Relaxed structures from a DFT study of these cases:
- the reaction MgCl2(NH3)* + NH3(g) → MgCl2(NH3)2* at a top Mg atom (originally bonded to 5 O) on bare MgO(100)
- the reaction MgCl2(NH3)2* + 2 H* (on O) → Mg vacancy holding 2 H + MgCl2(NH3)2(g) at a top Mg atom (originally bonded to 5 O) on bare MgO(100)
- the reaction Mg* + 2 HCl(g) + 2 NH3(g) → Mg vacancy holding 2 H + MgCl2(NH3)2(g) at a top Mg atom (originally bonded to 5 O) on bare MgO(100)
- the etch reaction MgO(s) + 2 HCl(g) + 2 NH3(g) → MgCl2(NH3)2(g) + H2O(g) of bulk MgO (Fm-3m)
- a top Mg atom (originally bonded to 5 O) carrying 2 Cl and 1 NH3 (the surface has 2 H on its O atoms) on bare MgO(100)
- a top Mg atom (originally bonded to 5 O) carrying 2 Cl and 2 NH3 (the surface has 2 H on its O atoms) on bare MgO(100)

They can include metastable forms and reference structures, such as a clean host or a free molecule. Learned potentials proposed many of the starting structures, and made any amorphous part.

A slab (Cl2H8Mg48N2O48), relaxed in r2SCAN+rVV10 with the first 32 atoms held:
108
Lattice="11.8655 0 0 0 11.8655 0 0 0 25" pbc="T T F"
O 1.464 1.476 6
O 4.431 1.476 6
O 7.397 1.476 6
O 10.364 1.476 6
Mg 2.948 2.96 6.04
Mg 5.915 2.96 6.04
Mg 8.881 2.96 6.04
Mg 11.847 2.96 6.04
O 1.464 4.442 6
O 4.431 4.442 6
O 7.397 4.442 6
O 10.364 4.442 6
Mg 2.948 5.926 6.04
Mg 5.915 5.926 6.04
Mg 8.881 5.926 6.04
Mg 11.847 5.926 6.04
O 1.464 7.408 6
O 4.431 7.408 6
O 7.397 7.408 6
O 10.364 7.408 6
Mg 2.948 8.892 6.04
Mg 5.915 8.892 6.04
Mg 8.881 8.892 6.04
Mg 11.847 8.892 6.04
O 1.464 10.375 6
O 4.431 10.375 6
O 7.397 10.375 6
O 10.364 10.375 6
Mg 2.948 11.859 6.04
Mg 5.915 11.859 6.04
Mg 8.881 11.859 6.04
Mg 11.847 11.859 6.04
O 2.957 0.006 8.133
Mg 1.477 1.479 8.117
Mg 4.472 1.508 8.097
Mg 10.363 1.476 8.118
O 2.949 2.967 8.13
O 5.918 2.956 8.059
O 11.852 2.956 8.116
Mg 7.367 4.402 8.096
Mg 10.357 4.44 8.121
Mg 1.463 4.456 8.104
O 2.941 5.933 8.12
O 5.907 5.924 8.13
O 8.867 5.917 8.133
O 11.844 5.935 8.109
Mg 1.462 7.411 8.11
Mg 4.418 7.41 8.104
Mg 7.394 7.397 8.117
Mg 10.365 7.407 8.108
O 2.938 8.895 8.108
O 5.917 8.887 8.116
O 8.886 8.885 8.116
O 11.845 8.894 8.117
Mg 1.467 10.374 8.108
Mg 4.434 10.382 8.121
Mg 7.398 10.376 8.118
Mg 10.369 10.37 8.112
O 8.882 11.857 8.135
O 11.854 11.853 8.116
Mg 7.359 1.514 8.206
O 8.875 2.95 8.174
Mg 4.467 4.407 8.175
O 5.924 11.864 8.174
O 10.418 1.45 10.232
O 1.494 1.48 10.243
O 4.357 1.464 10.214
Mg 2.903 3.041 10.179
Mg 11.864 2.964 10.196
O 1.433 4.457 10.228
O 7.408 4.513 10.215
O 10.378 4.467 10.195
Mg 11.846 5.928 10.188
Mg 2.916 5.957 10.203
Mg 5.832 5.97 10.179
Mg 8.93 5.962 10.21
O 1.454 7.419 10.236
O 4.417 7.44 10.227
O 7.394 7.378 10.244
O 10.367 7.417 10.236
Mg 2.946 8.893 10.188
Mg 5.909 8.874 10.196
Mg 8.88 8.872 10.185
Mg 11.85 8.889 10.195
O 7.424 10.32 10.235
O 1.456 10.371 10.236
O 4.407 10.36 10.194
Mg 2.911 11.808 10.211
Mg 8.926 11.814 10.179
Mg 0 11.859 10.185
Mg 9.014 2.94 10.311
O 4.346 4.527 10.319
O 10.375 10.364 10.254
Mg 5.933 11.725 10.309
O 7.482 1.39 10.421
H 5.063 2.055 10.505
H 6.812 3.803 10.486
H 5.172 3.71 11.839
Mg 7.224 1.648 12.352
N 5.67 3.22 12.613
H 8.49 11.054 12.839
H 9.668 0.356 12.884
Cl 8.896 3.276 12.887
Cl 5.581 11.856 12.885
N 8.699 0.146 13.107
H 4.951 2.796 13.193
H 6.118 3.945 13.168
H 8.628 0.176 14.12

A slab (Cl2H8Mg48N2O48), relaxed in r2SCAN+rVV10 with the first 32 atoms held:
108
Lattice="11.8655 0 0 0 11.8655 0 0 0 25" pbc="T T F"
O 1.464 1.476 6
O 4.431 1.476 6
O 7.397 1.476 6
O 10.364 1.476 6
Mg 2.948 2.96 6.04
Mg 5.915 2.96 6.04
Mg 8.881 2.96 6.04
Mg 11.847 2.96 6.04
O 1.464 4.442 6
O 4.431 4.442 6
O 7.397 4.442 6
O 10.364 4.442 6
Mg 2.948 5.926 6.04
Mg 5.915 5.926 6.04
Mg 8.881 5.926 6.04
Mg 11.847 5.926 6.04
O 1.464 7.408 6
O 4.431 7.408 6
O 7.397 7.408 6
O 10.364 7.408 6
Mg 2.948 8.892 6.04
Mg 5.915 8.892 6.04
Mg 8.881 8.892 6.04
Mg 11.847 8.892 6.04
O 1.464 10.375 6
O 4.431 10.375 6
O 7.397 10.375 6
O 10.364 10.375 6
Mg 2.948 11.859 6.04
Mg 5.915 11.859 6.04
Mg 8.881 11.859 6.04
Mg 11.847 11.859 6.04
O 2.957 0.006 8.133
Mg 1.477 1.48 8.118
Mg 4.472 1.507 8.097
Mg 10.363 1.476 8.118
O 2.949 2.967 8.131
O 5.917 2.955 8.058
O 11.852 2.957 8.116
Mg 7.366 4.402 8.098
Mg 10.357 4.44 8.121
Mg 1.463 4.456 8.104
O 2.941 5.933 8.12
O 5.907 5.924 8.13
O 8.868 5.917 8.133
O 11.844 5.935 8.109
Mg 1.462 7.411 8.11
Mg 4.418 7.41 8.104
Mg 7.394 7.397 8.117
Mg 10.365 7.407 8.108
O 2.938 8.895 8.109
O 5.917 8.887 8.115
O 8.886 8.885 8.116
O 11.845 8.895 8.117
Mg 1.467 10.374 8.108
Mg 4.434 10.382 8.121
Mg 7.398 10.376 8.117
Mg 10.369 10.37 8.112
O 8.882 11.857 8.134
O 11.854 11.853 8.116
Mg 7.359 1.514 8.209
O 8.876 2.95 8.173
Mg 4.467 4.407 8.175
O 5.924 11.863 8.174
O 10.419 1.45 10.234
O 1.495 1.48 10.244
O 4.359 1.465 10.217
Mg -0.001 2.965 10.196
Mg 2.903 3.041 10.179
O 1.433 4.457 10.228
O 7.41 4.516 10.214
O 10.379 4.467 10.195
Mg 11.846 5.928 10.189
Mg 2.916 5.958 10.203
Mg 5.834 5.97 10.179
Mg 8.93 5.963 10.211
O 1.454 7.42 10.237
O 4.417 7.44 10.227
O 7.393 7.379 10.243
O 10.367 7.417 10.237
Mg 2.946 8.893 10.189
Mg 5.909 8.874 10.196
Mg 8.88 8.873 10.184
Mg 11.849 8.89 10.198
O 7.424 10.32 10.231
O 1.456 10.372 10.238
O 4.407 10.36 10.195
Mg 2.912 11.808 10.21
Mg 8.925 11.812 10.176
Mg 0.001 11.859 10.186
Mg 9.014 2.942 10.307
O 4.347 4.527 10.319
O 10.375 10.365 10.254
Mg 5.933 11.723 10.309
O 7.482 1.391 10.416
H 5.07 2.054 10.498
H 6.82 3.81 10.508
H 5.166 3.701 11.828
Mg 7.232 1.642 12.349
N 5.655 3.197 12.601
H 9.7 0.369 12.824
H 8.535 11.055 12.84
Cl 8.884 3.283 12.888
Cl 5.602 11.84 12.887
N 8.74 0.156 13.081
H 4.928 2.743 13.148
H 6.072 3.913 13.189
H 8.701 0.207 14.094

A slab (Cl2H8Mg48N2O48), relaxed in r2SCAN+rVV10 with the first 32 atoms held:
108
Lattice="11.8655 0 0 0 11.8655 0 0 0 25" pbc="T T F"
O 1.464 1.476 6
O 4.431 1.476 6
O 7.397 1.476 6
O 10.364 1.476 6
Mg 2.948 2.96 6.04
Mg 5.915 2.96 6.04
Mg 8.881 2.96 6.04
Mg 11.847 2.96 6.04
O 1.464 4.442 6
O 4.431 4.442 6
O 7.397 4.442 6
O 10.364 4.442 6
Mg 2.948 5.926 6.04
Mg 5.915 5.926 6.04
Mg 8.881 5.926 6.04
Mg 11.847 5.926 6.04
O 1.464 7.408 6
O 4.431 7.408 6
O 7.397 7.408 6
O 10.364 7.408 6
Mg 2.948 8.892 6.04
Mg 5.915 8.892 6.04
Mg 8.881 8.892 6.04
Mg 11.847 8.892 6.04
O 1.464 10.375 6
O 4.431 10.375 6
O 7.397 10.375 6
O 10.364 10.375 6
Mg 2.948 11.859 6.04
Mg 5.915 11.859 6.04
Mg 8.881 11.859 6.04
Mg 11.847 11.859 6.04
O 5.909 2.971 8.047
O 2.951 0 8.135
O 5.918 0.007 8.138
Mg 1.475 1.453 8.123
Mg 10.366 1.458 8.102
O 8.876 2.966 8.141
O 11.845 2.968 8.111
Mg 1.465 4.442 8.117
Mg 4.472 4.397 8.12
Mg 7.352 4.394 8.115
Mg 10.351 4.439 8.117
O 2.955 5.917 8.143
O 8.863 5.912 8.147
O 11.843 5.926 8.122
Mg 1.457 7.422 8.109
Mg 4.422 7.425 8.107
Mg 7.405 7.415 8.109
Mg 10.366 7.413 8.111
O 2.943 8.887 8.114
O 5.92 8.89 8.112
O 8.885 8.883 8.116
O 11.844 8.885 8.111
Mg 1.474 10.385 8.119
Mg 4.421 10.401 8.127
Mg 7.403 10.385 8.11
Mg 10.373 10.37 8.104
O 8.895 11.843 8.105
O 11.848 11.849 8.107
Mg 4.463 1.511 8.188
Mg 7.361 1.516 8.18
O 2.954 2.973 8.164
O 5.912 5.924 8.151
Mg 5.946 0.02 10.169
O 1.417 1.476 10.212
O 10.404 1.457 10.218
Mg 2.873 2.891 10.212
Mg 8.923 2.86 10.188
Mg 11.824 2.941 10.168
O 10.348 4.434 10.247
Mg 11.833 5.929 10.193
Mg 2.877 6.016 10.191
Mg 8.939 5.976 10.213
Mg 5.91 6.071 10.179
O 1.446 7.422 10.238
O 4.419 7.439 10.234
O 7.408 7.423 10.24
O 10.371 7.413 10.242
Mg 2.952 8.923 10.203
Mg 5.911 8.938 10.186
Mg 8.882 8.901 10.192
Mg 11.85 8.9 10.197
O 1.447 10.354 10.215
O 4.449 10.365 10.209
O 7.407 10.355 10.241
O 10.373 10.359 10.231
Mg 8.929 11.815 10.172
Mg 11.857 11.851 10.194
O 7.546 1.375 10.284
O 1.439 4.462 10.266
O 7.446 4.544 10.306
O 4.345 4.592 10.3
Mg 2.906 11.798 10.346
O 4.338 1.408 10.362
H 6.962 3.984 10.935
H 4.771 4.149 11.055
H 7.11 0.985 12.011
H 2.001 3.797 12.102
Mg 4.608 1.655 12.267
N 2.644 3.128 12.546
N 6.453 0.618 12.736
H 6.561 11.475 12.8
Cl 5.773 3.664 12.934
H 2.09 2.378 12.954
Cl 3.075 0.025 13.056
H 3.115 3.629 13.295
H 6.73 1.006 13.632

A slab (Cl2H8Mg48N2O48), relaxed in r2SCAN+rVV10 with the first 32 atoms held:
108
Lattice="11.8655 0 0 0 11.8655 0 0 0 25" pbc="T T F"
O 1.464 1.476 6
O 4.431 1.476 6
O 7.397 1.476 6
O 10.364 1.476 6
Mg 2.948 2.96 6.04
Mg 5.915 2.96 6.04
Mg 8.881 2.96 6.04
Mg 11.847 2.96 6.04
O 1.464 4.442 6
O 4.431 4.442 6
O 7.397 4.442 6
O 10.364 4.442 6
Mg 2.948 5.926 6.04
Mg 5.915 5.926 6.04
Mg 8.881 5.926 6.04
Mg 11.847 5.926 6.04
O 1.464 7.408 6
O 4.431 7.408 6
O 7.397 7.408 6
O 10.364 7.408 6
Mg 2.948 8.892 6.04
Mg 5.915 8.892 6.04
Mg 8.881 8.892 6.04
Mg 11.847 8.892 6.04
O 1.464 10.375 6
O 4.431 10.375 6
O 7.397 10.375 6
O 10.364 10.375 6
Mg 2.948 11.859 6.04
Mg 5.915 11.859 6.04
Mg 8.881 11.859 6.04
Mg 11.847 11.859 6.04
O 2.957 0.004 8.14
Mg 1.45 1.466 8.106
Mg 4.475 1.509 8.12
Mg 10.344 1.486 8.121
O 2.95 2.954 8.138
O 5.89 2.962 8.066
O 11.855 2.962 8.111
Mg 1.451 4.447 8.106
Mg 4.46 4.415 8.077
Mg 10.348 4.442 8.121
O 2.96 5.911 8.132
O 5.905 5.925 8.136
O 8.888 5.94 8.112
O 11.862 5.935 8.109
Mg 1.46 7.412 8.105
Mg 4.438 7.403 8.112
Mg 7.415 7.406 8.104
Mg 10.367 7.405 8.107
O 2.946 8.882 8.115
O 5.916 8.89 8.116
O 8.891 8.896 8.11
O 11.85 8.891 8.114
Mg 1.46 10.367 8.106
Mg 4.434 10.38 8.124
Mg 7.405 10.38 8.12
Mg 10.367 10.373 8.104
O 11.853 11.843 8.105
O 8.873 11.852 8.124
O 5.912 0.006 8.189
Mg 7.357 1.527 8.226
O 8.863 2.956 8.167
Mg 7.369 4.401 8.197
O 10.393 1.449 10.18
O 1.434 1.463 10.23
Mg 2.805 2.951 10.162
Mg 11.793 2.95 10.208
O 1.485 4.46 10.242
O 10.409 4.471 10.185
Mg 8.922 5.945 10.205
Mg 11.842 5.924 10.19
Mg 2.906 5.978 10.183
Mg 6.009 5.992 10.186
O 1.467 7.414 10.233
O 4.436 7.372 10.248
O 10.38 7.42 10.234
O 7.414 7.451 10.225
Mg 2.952 8.881 10.191
Mg 5.921 8.879 10.192
Mg 8.894 8.879 10.178
Mg 11.846 8.888 10.194
O 4.416 10.34 10.204
O 1.45 10.353 10.233
Mg 2.876 11.773 10.209
Mg 8.946 11.838 10.171
Mg 11.836 11.862 10.178
O 4.241 1.448 10.315
Mg 8.897 3.019 10.32
H 5.144 3.81 10.31
O 4.391 4.423 10.275
O 7.458 4.577 10.287
O 7.424 10.324 10.256
O 10.375 10.364 10.25
Mg 5.962 11.742 10.289
O 7.489 1.34 10.431
H 4.662 1.559 11.18
H 6.724 3.97 11.827
Mg 7.368 1.583 12.383
H 8.06 10.817 12.465
N 6.33 3.462 12.654
H 5.323 3.573 12.662
Cl 5.416 0.23 12.854
Cl 9.295 2.904 12.918
H 9.467 11.564 12.921
N 8.454 11.595 12.996
H 6.699 3.919 13.481
H 8.227 11.424 13.971
